Relaxed surfaces of ZrSc3Tc8 (P3m1)

Miller indices refer to the conventional cell with roughly a = 5.2 Å, c = 8.6 Å. A slab's termination, or an adsorbate's site, needn't be the most stable one. Unless it was free, the lattice is the bulk crystal's, which may come from another functional.

A (0001) slab (12 Sc, 32 Tc and 4 Zr atoms), relaxed in r2SCAN with the first 26 atoms held:
48
Lattice="5.2077 0 0 0 9.0199 0 0 0 32.1991" pbc="T T F"
Tc 0 0 11.824
Tc 2.604 4.51 11.824
Zr 0 3.007 12.355
Zr 2.604 7.517 12.355
Tc 1.347 0.777 13.966
Tc 3.861 0.777 13.966
Tc 2.604 2.955 13.966
Tc 1.257 5.287 13.966
Tc 3.95 5.287 13.966
Tc 0 7.465 13.966
Sc 0 3.007 15.591
Sc 2.604 7.517 15.591
Tc 0 0 16.1
Tc 2.604 4.51 16.1
Sc 2.604 1.503 16.652
Sc 0 6.013 16.652
Tc 0 1.547 18.264
Tc 1.264 3.737 18.264
Tc 3.943 3.737 18.264
Tc 2.604 6.057 18.264
Tc 1.34 8.246 18.264
Tc 3.868 8.246 18.264
Sc 2.604 1.503 19.859
Sc 0 6.013 19.859
Tc 0 0 20.423
Tc 2.604 4.51 20.423
Tc 0 0.041 7.869
Sc 2.604 1.547 8.171
Sc 0 5.993 8.187
Tc 0 1.664 9.62
Tc 1.296 3.788 9.635
Tc 3.912 3.788 9.635
Tc 2.604 5.976 9.631
Tc 1.382 8.211 9.633
Tc 3.825 8.211 9.633
Sc 2.604 1.506 11.267
Sc 0 6.009 11.254
Zr 0 3.001 20.954
Zr 2.604 7.522 20.97
Tc 1.309 0.719 22.608
Tc 3.898 0.719 22.608
Tc 2.604 2.86 22.605
Tc 1.23 5.315 22.6
Tc 3.977 5.315 22.6
Tc 0 7.532 22.615
Sc 0 2.96 24.057
Sc 2.604 7.532 24.055
Tc 2.604 4.456 24.384

A (0001) slab (6 Sc, 16 Tc and 2 Zr atoms), relaxed in r2SCAN with the first 12 atoms held:
24
Lattice="5.2077 0 0 -2.6038 4.51 0 0 0 31.6907" pbc="T T F"
Tc 0 0 11.824
Zr 0 3.007 12.355
Tc 1.347 0.777 13.966
Tc 3.861 0.777 13.966
Tc 2.604 2.955 13.966
Sc 0 3.007 15.591
Tc 0 0 16.1
Sc 2.604 1.503 16.652
Tc 0 1.547 18.264
Tc -1.264 3.737 18.264
Tc 1.264 3.737 18.264
Sc 2.604 1.503 19.859
Tc 0 0 7.821
Sc 2.604 1.503 8.143
Tc 0 1.579 9.654
Tc -1.236 3.72 9.654
Tc 1.236 3.72 9.654
Sc 2.604 1.503 11.265
Tc 0 0 20.354
Zr 0 3.007 20.966
Tc 1.31 0.756 22.597
Tc 3.898 0.756 22.597
Tc 2.604 2.998 22.597
Sc 0 3.007 23.994

A (10-10) slab (9 Sc, 24 Tc and 3 Zr atoms), relaxed in r2SCAN with the first 12 atoms held:
36
Lattice="5.2077 0 0 0 8.5995 0 0 0 27.1218" pbc="T T F"
Tc 0 6.45 12.01
Sc 2.604 4.838 12.054
Sc 2.604 8.044 12.054
Tc 1.347 2.152 12.779
Tc 3.861 2.152 12.779
Tc 0 0.009 13.557
Tc 0 4.285 13.557
Tc 1.34 6.45 14.33
Tc 3.868 6.45 14.33
Zr 2.604 0.54 15.06
Tc 0 2.152 15.112
Sc 2.604 3.777 15.06
Sc 0 4.753 7.607
Sc 0 8.075 7.593
Tc 2.604 6.385 7.768
Tc 1.191 2.116 8.3
Tc 4.017 2.116 8.3
Tc 2.604 0.047 8.934
Tc 2.604 4.205 8.929
Tc 1.228 6.443 9.818
Tc 3.979 6.443 9.818
Zr 0 0.553 10.548
Tc 2.604 2.135 10.624
Sc 0 3.763 10.558
Tc 2.604 6.438 16.488
Sc 0 4.854 16.568
Sc 0 8.021 16.553
Tc 1.228 2.145 17.293
Tc 3.98 2.145 17.293
Tc 2.604 4.346 18.187
Tc 2.604 8.537 18.197
Tc 1.207 6.433 18.825
Tc 4.001 6.433 18.825
Tc 2.604 2.076 19.382
Zr 0 0.46 19.469
Sc 0 3.793 19.512

A (01-11) slab (9 Sc, 24 Tc and 3 Zr atoms), relaxed in r2SCAN with the first 14 atoms held:
36
Lattice="5.2077 0 0 -2.6038 9.7104 0 0 0 26.615" pbc="T T F"
Tc 0 9.183 11.127
Tc 2.604 2.103 11.494
Tc 2.604 4.723 11.876
Sc 2.604 7.776 11.914
Zr 0 3.271 12.579
Tc 1.264 0.55 13.182
Tc 3.943 0.55 13.182
Tc 0 7.984 13.502
Tc -1.347 5.734 13.804
Tc 1.347 5.734 13.804
Sc 2.604 2.999 14.419
Tc 0 1.567 15.121
Sc 2.604 8.232 15.07
Tc 0 4.197 15.488
Tc 2.604 9.662 7.644
Tc 0 2.286 8.146
Sc 0 5.624 8.071
Zr 2.604 1.123 8.689
Tc -1.238 8.187 9.117
Tc 1.238 8.187 9.117
Tc 2.604 6.04 9.54
Tc 1.317 3.693 9.733
Tc 3.891 3.693 9.733
Sc 0 0.897 10.451
Sc 0 6.12 11.078
Sc 2.604 0.199 15.883
Tc 0 6.855 15.927
Zr 2.604 5.39 16.56
Tc 1.267 2.672 17.269
Tc 3.94 2.672 17.269
Tc 0 0.34 17.406
Tc -1.328 7.87 17.788
Tc 1.328 7.87 17.788
Sc 0 5.224 18.358
Tc 2.604 3.814 18.807
Sc 2.604 0.625 18.869

A (10-12) slab (12 Sc, 32 Tc and 4 Zr atoms), relaxed in r2SCAN with the first 18 atoms held:
48
Lattice="5.2077 0 0 0 12.4624 0 0 0 27.2039" pbc="T T F"
Sc 0 7.096 11.404
Tc 2.604 3.029 11.57
Tc 2.604 5.627 12.041
Tc 0 11.874 12.058
Tc 2.604 8.24 12.54
Sc 0 4.188 12.71
Tc 1.347 1.453 13.072
Tc 3.861 1.453 13.072
Zr 2.604 11.153 13.48
Sc 0 9.309 13.724
Tc 1.264 6.56 14.141
Tc 3.943 6.56 14.141
Sc 2.604 3.832 14.516
Tc 0 12.228 14.682
Tc 0 2.362 15.153
Tc 2.604 8.61 15.17
Tc 0 4.976 15.652
Sc 2.604 0.924 15.822
Sc 0 3.376 7.667
Tc 1.378 0.725 8.045
Tc 3.829 0.725 8.045
Sc 2.604 10.454 8.311
Tc 0 6.556 8.625
Tc 2.604 2.75 9.019
Tc 0 8.945 9.053
Tc 0 11.61 9.261
Sc 2.604 7.444 9.644
Tc 1.269 4.782 9.881
Tc 3.938 4.782 9.881
Zr 0 1.989 10.401
Sc 2.604 0.125 10.635
Tc 1.339 9.857 11.01
Tc 3.869 9.857 11.01
Tc 1.269 10.626 16.204
Tc 3.939 10.626 16.204
Zr 0 7.885 16.566
Sc 2.604 6.034 16.779
Tc 1.325 3.234 17.331
Tc 3.883 3.234 17.331
Sc 0 0.565 17.576
Tc 2.604 8.876 17.964
Tc 0 5.275 18.227
Tc 2.604 11.528 18.171
Tc 2.604 1.488 18.583
Sc 0 10.037 18.928
Tc 1.215 7.314 19.172
Tc 3.992 7.314 19.172
Zr 2.604 4.677 19.47

A (10-11) slab (18 Sc, 48 Tc and 6 Zr atoms), relaxed in r2SCAN with the first 26 atoms held:
72
Lattice="10.0534 0 0 -2.6976 10.0599 0 0 0 26.9821" pbc="T T F"
Tc 0.968 2.955 11.494
Tc -0.381 7.985 11.494
Sc 5.532 1.483 11.909
Tc 8.499 2.279 11.88
Sc 4.183 6.513 11.909
Tc 7.15 7.309 11.88
Sc 0.533 0.143 12.589
Sc -0.816 5.173 12.589
Tc 2.819 2.065 13.184
Tc 2.125 4.653 13.184
Tc 1.47 7.095 13.184
Tc 0.777 9.683 13.184
Tc 4.666 3.947 13.502
Tc 3.317 8.977 13.502
Tc 7.848 0.803 13.809
Tc 7.197 3.231 13.809
Tc 6.499 5.833 13.809
Tc 5.848 8.261 13.809
Sc 0.092 2.72 14.414
Sc -1.257 7.75 14.414
Tc 2.164 0.58 15.123
Zr 5.121 1.373 15.08
Tc 0.816 5.61 15.123
Zr 3.772 6.403 15.08
Tc 8.324 4.928 15.488
Tc 6.975 9.958 15.488
Tc 3.79 1.048 7.684
Tc 1.554 0.4 8.109
Sc 6.905 4.58 8.054
Tc -0.254 5.317 8.146
Sc 5.59 9.629 8.079
Sc 1.913 3.194 8.635
Sc 0.569 8.261 8.636
Tc 5.539 0.058 9.103
Tc 4.767 2.754 9.145
Tc 4.206 5.285 9.169
Tc 3.49 7.753 9.175
Tc 7.215 1.97 9.536
Tc 5.963 6.995 9.567
Tc -0.859 3.73 9.719
Tc -1.528 6.401 9.73
Tc -2.238 8.898 9.741
Tc -0.211 1.27 9.754
Sc 2.815 0.758 10.447
Sc 1.428 5.771 10.407
Tc 3.534 3.668 11.092
Zr 6.508 4.442 11.088
Tc 2.18 8.636 11.133
Zr 5.13 9.479 11.104
Sc 2.837 3.446 15.86
Tc 5.785 4.282 15.886
Sc 1.458 8.485 15.886
Tc 4.452 9.24 15.896
Sc 7.833 2.089 16.561
Sc 6.554 7.151 16.592
Tc 0.835 1.583 17.234
Tc 0.147 4.015 17.256
Tc -0.524 6.509 17.258
Tc -1.214 9.195 17.274
Tc 3.447 0.916 17.5
Tc 2.032 5.971 17.455
Tc 4.468 5.227 17.827
Tc 3.811 7.717 17.846
Tc 5.882 0.105 17.884
Tc 5.109 2.805 17.896
Sc 7.399 4.664 18.366
Sc 6.065 9.725 18.368
Zr 2.35 3.402 18.843
Tc 9.121 2.464 18.869
Tc -1.787 7.608 18.85
Zr 1.078 8.374 18.893
Tc 6.861 1.835 19.324

A (01-12) slab (12 Sc, 32 Tc and 4 Zr atoms), relaxed in r2SCAN with the first 18 atoms held:
48
Lattice="5.2077 0 0 0 12.4624 0 0 0 27.179" pbc="T T F"
Sc 0 1.793 11.404
Tc 2.604 5.874 11.554
Tc 2.604 3.271 12.032
Tc 0 9.485 12.05
Tc 2.604 0.661 12.528
Zr 0 4.725 12.685
Tc 1.347 7.451 13.057
Tc 3.861 7.451 13.057
Sc 2.604 10.222 13.455
Sc 0 12.043 13.724
Tc 1.264 2.34 14.129
Tc 3.943 2.34 14.129
Sc 2.604 5.057 14.516
Tc 0 9.139 14.666
Tc 0 6.535 15.144
Tc 2.604 0.287 15.162
Tc 0 3.925 15.64
Zr 2.604 7.989 15.797
Sc 0 5.572 7.681
Tc 1.393 8.194 8.006
Tc 3.815 8.194 8.006
Sc 2.604 10.905 8.273
Tc 0 2.209 8.607
Tc 2.604 6.161 9.034
Tc 0 12.36 8.999
Tc 0 9.758 9.244
Zr 2.604 1.473 9.637
Tc 1.231 4.141 9.881
Tc 3.977 4.141 9.881
Sc 0 6.965 10.375
Sc 2.604 8.781 10.625
Tc 1.338 11.502 11.003
Tc 3.869 11.502 11.003
Tc 1.27 10.737 16.185
Tc 3.937 10.737 16.185
Sc 0 1.027 16.538
Sc 2.604 2.851 16.808
Tc 1.339 5.651 17.313
Tc 3.869 5.651 17.313
Sc 0 8.332 17.599
Tc 2.604 0.027 17.914
Tc 0 3.583 18.165
Tc 2.604 9.884 18.209
Tc 2.604 7.49 18.527
Zr 0 11.364 18.841
Tc 1.226 1.577 19.196
Tc 3.981 1.577 19.196
Sc 2.604 4.227 19.497

A (01-13) slab (15 Sc, 40 Tc and 5 Zr atoms), relaxed in r2SCAN with the first 19 atoms held:
60
Lattice="5.2077 0 0 -2.6038 16.0315 0 0 0 26.8587" pbc="T T F"
Tc 1.257 4.304 11.302
Tc 3.95 4.304 11.302
Zr 2.604 1.559 11.467
Tc 2.604 13.573 12.101
Tc 0 9.911 12.338
Tc 2.604 6.273 12.554
Sc 0 2.24 13.198
Tc -1.264 15.531 13.346
Tc 1.264 15.531 13.346
Tc 2.604 3.811 13.528
Sc 0 12.745 13.485
Sc 2.604 10.907 13.574
Tc 1.347 8.111 13.722
Tc 3.861 8.111 13.722
Zr 0 5.365 13.886
Tc 2.604 1.347 14.52
Tc 2.604 13.717 14.758
Tc 0 10.079 14.973
Sc 2.604 6.046 15.617
Tc 0 2.021 7.74
Tc 0 14.294 7.908
Sc 2.604 10.598 8.349
Tc 1.394 7.912 8.576
Tc 3.814 7.912 8.576
Sc 0 5.182 8.735
Sc 2.604 3.18 8.793
Tc 0 12.171 8.784
Tc 1.432 0.443 8.886
Tc 3.776 0.443 8.886
Zr 2.604 13.82 9.094
Tc 0 9.646 9.543
Tc 2.604 6.096 9.906
Tc 0 2.451 10.117
Sc 0 14.435 10.813
Tc -1.343 11.677 10.919
Tc 1.343 11.677 10.919
Tc 0 0.006 11.108
Sc 0 7.118 11.145
Sc 2.604 8.932 11.066
Tc 1.248 3.311 15.831
Tc 3.959 3.311 15.831
Sc 0 0.489 15.904
Tc 0 7.593 15.89
Sc 0 14.698 15.982
Tc -1.269 11.925 16.144
Tc 1.269 11.925 16.144
Zr 2.604 9.145 16.27
Tc 0 5.172 17.07
Tc 2.604 1.494 17.187
Tc 2.604 13.92 17.524
Sc 0 9.785 17.97
Sc 2.604 4.458 18.247
Tc 1.276 7.123 18.154
Tc 3.932 7.123 18.154
Sc 0 2.321 18.33
Tc 2.604 11.395 18.298
Tc -1.215 15.667 18.483
Tc 1.215 15.667 18.483
Zr 0 12.968 18.637
Tc 2.604 8.988 19.058

A (11-20) slab (12 Sc, 32 Tc and 4 Zr atoms), relaxed in r2SCAN:
48
Lattice="8.5995 0 0 0 9.0199 0 0 0 25.3398" pbc="T T F"
Tc 2.089 3.71 7.74
Tc 6.53 5.49 7.716
Sc 8.116 2.958 8.731
Sc 3.833 6.051 8.749
Tc 2.132 1.448 8.79
Sc 4.753 2.977 8.761
Zr 0.48 6.017 8.807
Tc 6.466 7.609 8.777
Tc 0.039 0.008 8.889
Tc 4.267 0.016 8.864
Tc 6.424 0.783 9.999
Tc 2.154 3.801 9.992
Tc 6.447 5.187 9.97
Tc 2.166 8.207 10.035
Tc 4.317 4.501 11.349
Zr 0.554 1.493 11.356
Sc 3.755 1.484 11.355
Tc 6.453 2.838 11.359
Tc 8.576 4.503 11.352
Tc 2.161 6.129 11.377
Sc 4.86 7.507 11.352
Sc 8.024 7.509 11.363
Tc 6.447 0.755 12.684
Tc 2.15 3.727 12.652
Tc 6.447 5.265 12.656
Tc 2.15 8.237 12.688
Tc 2.161 1.619 13.963
Sc 4.86 2.997 13.988
Sc 8.024 2.999 13.977
Zr 0.554 6.003 13.984
Sc 3.755 5.994 13.984
Tc 6.453 7.348 13.98
Tc 4.317 9.011 13.99
Tc 8.576 9.013 13.988
Tc 2.166 3.697 15.305
Tc 6.424 5.293 15.341
Tc 2.154 8.311 15.347
Tc 6.447 0.677 15.37
Zr 0.48 1.507 16.533
Tc 0.039 4.518 16.451
Tc 4.267 4.526 16.476
Tc 2.132 5.958 16.549
Sc 3.833 1.541 16.591
Tc 6.466 3.099 16.563
Sc 4.753 7.487 16.579
Sc 8.116 7.467 16.609
Tc 6.53 0.98 17.624
Tc 2.089 8.22 17.6

A (10-13) slab (15 Sc, 40 Tc and 5 Zr atoms), relaxed in r2SCAN with the first 19 atoms held:
60
Lattice="5.2077 0 0 2.6038 16.0315 0 0 0 26.8729" pbc="T T F"
Sc 2.604 12.982 11.263
Tc 2.604 0.959 11.882
Tc 5.208 4.618 12.115
Tc 2.604 8.261 12.338
Sc 5.208 12.283 12.965
Tc 3.868 15.032 13.127
Tc 6.547 15.032 13.127
Sc 5.208 1.778 13.252
Tc 2.604 10.718 13.305
Zr 2.604 3.634 13.37
Tc 1.347 6.423 13.507
Tc 3.861 6.423 13.507
Sc 5.208 9.176 13.682
Tc 2.604 13.184 14.302
Tc 2.604 0.812 14.534
Tc 5.208 4.455 14.758
Sc 2.604 8.477 15.384
Tc 3.943 11.226 15.546
Tc 6.472 11.226 15.546
Tc 2.604 15.853 7.704
Sc 2.604 3.83 8.192
Tc 1.382 6.573 8.413
Tc 3.826 6.573 8.413
Sc 5.208 9.272 8.477
Zr 2.604 11.409 8.63
Tc 5.208 2.093 8.668
Tc 3.924 14.034 8.7
Tc 6.491 14.034 8.7
Sc 2.604 0.601 8.926
Tc 5.208 4.859 9.354
Tc 2.604 8.47 9.626
Tc 5.208 12.082 9.795
Sc 5.208 0.006 10.593
Tc 1.34 2.824 10.687
Tc 3.867 2.824 10.687
Sc 2.604 5.597 10.85
Zr 5.208 7.437 10.97
Tc 3.956 10.229 11.023
Tc 6.459 10.229 11.023
Tc 5.208 14.492 10.987
Tc 5.208 6.933 15.742
Sc 5.208 14.011 15.671
Zr 2.604 15.839 15.78
Tc 1.257 2.576 15.939
Tc 3.951 2.576 15.939
Sc 2.604 5.353 16.072
Tc 5.208 9.363 16.717
Tc 2.604 12.972 17.008
Tc 2.604 0.533 17.307
Sc 5.208 4.734 17.797
Tc 2.604 3.137 18.025
Tc 1.445 7.369 17.969
Tc 3.763 7.369 17.969
Sc 2.604 10.091 18.07
Zr 5.208 12.06 18.064
Tc 3.814 14.838 18.26
Tc 6.602 14.838 18.26
Sc 5.208 1.519 18.498
Tc 2.604 5.219 18.991
Tc 5.208 8.972 19.1

A (11-22) slab (15 Sc, 40 Tc and 5 Zr atoms), relaxed in r2SCAN with the first 18 atoms held:
60
Lattice="9.0199 0 0 0 10.0534 0 0 0 26.1353" pbc="T T F"
Sc 6.013 1.441 11.119
Zr 7.517 6.469 11.12
Tc 1.547 2.819 11.953
Tc 2.955 7.848 11.955
Sc 6.013 4.183 12.779
Sc 7.517 9.238 12.796
Tc 3.737 2.164 13.035
Tc 0.777 7.197 13.03
Tc 8.246 2.125 13.099
Tc 0 4.666 13.072
Tc 5.287 7.15 13.106
Tc 4.51 9.672 13.059
Sc 1.503 0.092 13.346
Zr 3.007 5.121 13.347
Tc 6.057 1.47 14.181
Tc 7.465 6.499 14.182
Sc 1.503 2.834 15.007
Sc 3.007 7.889 15.023
Tc 2.949 0.37 7.698
Sc 7.465 1.866 8.368
Sc 5.971 6.936 8.35
Tc 0.902 9.954 8.571
Tc 3.763 5.043 8.726
Tc 5.139 9.963 8.669
Tc 4.527 2.347 8.828
Tc 8.235 5.072 8.759
Tc 8.999 7.477 8.756
Sc 1.589 2.782 8.908
Zr 2.936 7.875 8.946
Tc 6.189 4.171 9.624
Tc 7.384 9.194 9.617
Sc 2.963 0.506 10.623
Sc 1.52 5.514 10.567
Tc 4.47 5.973 10.744
Tc 8.969 0.933 10.768
Tc 8.314 3.467 10.792
Tc 5.275 8.533 10.808
Tc 3.795 3.406 10.906
Tc 0.709 8.464 10.907
Tc 5.273 5.874 15.225
Tc 3.751 0.791 15.301
Tc 8.28 0.845 15.263
Tc 4.495 3.278 15.36
Tc 0.739 5.82 15.389
Tc 0.038 8.382 15.352
Zr 7.466 3.75 15.53
Sc 6.038 8.823 15.535
Tc 1.541 0.13 16.481
Tc 2.852 5.159 16.471
Sc 6.018 1.459 17.244
Sc 7.451 6.554 17.229
Tc 0.506 4.254 17.251
Tc 5.014 4.576 17.404
Tc 4.604 7.099 17.43
Tc 3.73 9.576 17.437
Tc 0.003 1.848 17.471
Tc 7.974 9.477 17.6
Zr 2.943 2.398 17.699
Sc 1.609 7.438 17.737
Tc 5.96 8.862 18.484
